Relaxed structures: P-6m2 WC(11-20) on Pnma SrCO3(001)

2 cells of WC(11-20) on 1 of SrCO3(001), with [1-100] along [010]; the film is strained by +4.4% and +1.5% in the plane and −1.7% along its normal. The learned potential PET-MAD placed the film on the substrate, for up to three pairs of terminations. DFT then relaxed up to 6 Å on each side of the interface, with the rest of the substrate held and the rest of the film rigid, and the same atoms of each slab alone.

The interface (26 C, 30 O, 10 Sr and 16 W atoms), relaxed in r2SCAN+rVV10:
82
Lattice="5.1074 0 0 0 5.9142 0 0 0 44.8" pbc="T T F"
O 3.828 0.753 6.691
Sr 1.277 1.605 6.932
O 2.707 3.472 7.54
O 4.954 3.467 7.543
C 3.83 0.563 7.949
C 3.829 3.491 8.161
O 2.721 0.512 8.618
O 4.94 0.505 8.614
O 3.829 3.569 9.457
Sr 1.277 4.474 9.499
Sr 3.832 1.447 10.888
O 1.277 2.358 10.926
O 0.158 5.388 11.707
O 2.395 5.388 11.707
C 1.277 2.432 12.208
C 1.277 5.389 12.357
O 0.158 2.431 12.858
O 2.395 2.431 12.858
O 1.277 5.327 13.646
Sr 3.831 4.395 13.681
O 3.831 0.587 15.123
Sr 1.277 1.519 15.088
O 2.712 3.483 15.91
O 4.949 3.483 15.91
C 3.831 0.525 16.412
C 3.831 3.482 16.56
O 2.712 0.526 17.062
O 4.949 0.526 17.062
O 3.831 3.544 17.849
Sr 1.277 4.476 17.884
Sr 3.831 1.438 19.291
O 1.277 2.37 19.326
O 0.158 5.388 20.113
O 2.395 5.388 20.113
C 1.277 2.432 20.615
C 1.277 5.389 20.764
O 0.158 2.431 21.265
O 2.395 2.431 21.265
O 1.281 5.34 22.047
Sr 3.819 4.416 22.163
Sr 1.185 1.549 23.459
O 4.293 0.194 24.074
O 4.737 3.214 24.282
O 2.526 3.455 24.299
C 3.642 3.408 24.932
C 3.675 0.421 25.196
O 2.402 0.456 25.226
Sr 0.988 4.581 26.149
O 3.692 3.658 26.185
O 4.373 0.584 26.266
W 3.461 0.662 28.321
C 1.98 2.143 28.403
W 3.46 3.613 28.365
C 2.013 5.133 28.451
W 0.996 0.675 29.67
C 4.399 2.142 29.664
W 1.001 3.625 29.666
C 4.404 5.112 29.674
W 3.548 0.671 31.13
C 1.844 2.153 31.126
W 3.543 3.631 31.14
C 1.847 5.109 31.131
W 0.989 0.674 32.552
C 4.404 2.151 32.565
W 0.987 3.631 32.553
C 4.405 5.112 32.567
W 3.545 0.674 34.002
C 1.841 2.152 33.995
W 3.545 3.631 34.002
C 1.841 5.11 33.995
W 1.005 0.673 35.415
C 4.399 2.151 35.418
W 1.005 3.63 35.415
C 4.399 5.108 35.418
W 3.551 0.674 36.901
C 1.874 2.15 36.872
W 3.551 3.631 36.901
C 1.874 5.107 36.872
W 0.867 0.671 38.137
C 4.547 2.148 38.146
W 0.867 3.628 38.137
C 4.547 5.106 38.146

The slab of Pnma SrCO3(001) alone (10 C, 30 O and 10 Sr atoms), relaxed in r2SCAN+rVV10:
50
Lattice="5.1074 0 0 0 5.9142 0 0 0 33.6" pbc="T T F"
O 3.828 0.753 7.005
Sr 1.277 1.605 7.245
O 2.707 3.472 7.854
O 4.954 3.467 7.857
C 3.83 0.563 8.262
C 3.829 3.491 8.475
O 2.721 0.512 8.931
O 4.94 0.505 8.928
O 3.829 3.569 9.77
Sr 1.277 4.474 9.812
Sr 3.832 1.447 11.201
O 1.277 2.358 11.24
O 0.158 5.388 12.02
O 2.395 5.388 12.02
C 1.277 2.432 12.522
C 1.277 5.389 12.67
O 0.158 2.431 13.172
O 2.395 2.431 13.172
Sr 3.831 4.395 13.995
O 1.277 5.327 13.959
O 3.831 0.587 15.436
Sr 1.277 1.519 15.401
O 2.712 3.483 16.224
O 4.949 3.483 16.224
C 3.831 0.525 16.725
C 3.831 3.482 16.874
O 2.712 0.526 17.375
O 4.949 0.526 17.375
O 3.831 3.544 18.163
Sr 1.277 4.476 18.198
Sr 3.831 1.438 19.605
O 1.277 2.37 19.64
O 0.158 5.388 20.427
O 2.395 5.388 20.427
C 1.277 2.432 20.929
C 1.277 5.389 21.077
O 0.158 2.431 21.579
O 2.395 2.431 21.579
Sr 3.831 4.402 22.409
O 1.277 5.317 22.36
O 3.83 0.614 23.827
Sr 1.277 1.517 23.791
O 2.719 3.471 24.659
O 4.943 3.47 24.66
C 3.831 0.532 25.123
C 3.831 3.519 25.327
O 2.706 0.508 25.741
O 4.955 0.506 25.74
Sr 1.278 4.553 26.369
O 3.831 3.694 26.588

The strained slab of P-6m2 WC(11-20) alone (16 C and 16 W atoms), relaxed in r2SCAN+rVV10:
32
Lattice="5.1074 0 0 0 5.9142 0 0 0 23.04" pbc="T T F"
W 3.433 0.703 6.634
W 3.433 3.66 6.634
C 2.01 2.181 6.677
C 2.011 5.139 6.678
W 0.996 0.703 7.923
C 4.434 2.181 7.919
W 0.996 3.66 7.922
C 4.434 5.139 7.919
W 3.557 0.703 9.38
C 1.855 2.181 9.379
W 3.557 3.66 9.38
C 1.855 5.138 9.379
W 0.995 0.703 10.797
C 4.409 2.182 10.811
W 0.995 3.66 10.797
C 4.409 5.139 10.811
W 3.551 0.703 12.246
C 1.848 2.181 12.24
W 3.551 3.66 12.246
C 1.848 5.139 12.24
W 1.012 0.702 13.659
C 4.406 2.18 13.662
W 1.012 3.659 13.659
C 4.406 5.137 13.662
W 3.557 0.703 15.145
C 1.881 2.179 15.116
W 3.557 3.66 15.145
C 1.881 5.136 15.116
W 0.873 0.7 16.381
C 4.553 2.177 16.39
W 0.873 3.657 16.381
C 4.553 5.134 16.39
